Relaxed crystal structures

ScRhSi (Pnma), no spin, relaxed in r2SCAN:
{"group": "Pnma", "cell": {"a": 6.514, "b": 4.063, "c": 7.212}, "sites": [["Sc", "4c", 0.0071, 0.25, 0.1906], ["Rh", "4c", 0.1557, 0.25, 0.5634], ["Si", "4c", 0.2873, 0.25, 0.8867]]}

ZrIrSn (P-62c), no spin, relaxed in r2SCAN:
{"group": "P-62c", "cell": {"a": 7.343, "c": 7.405}, "sites": [["Zr", "6h", 0.0185, 0.4045, 0.25], ["Ir", "2b", 0, 0, 0.25], ["Ir", "4f", "1/3", "2/3", 0.5385], ["Sn", "6g", 0.7298, 0, 0]]}
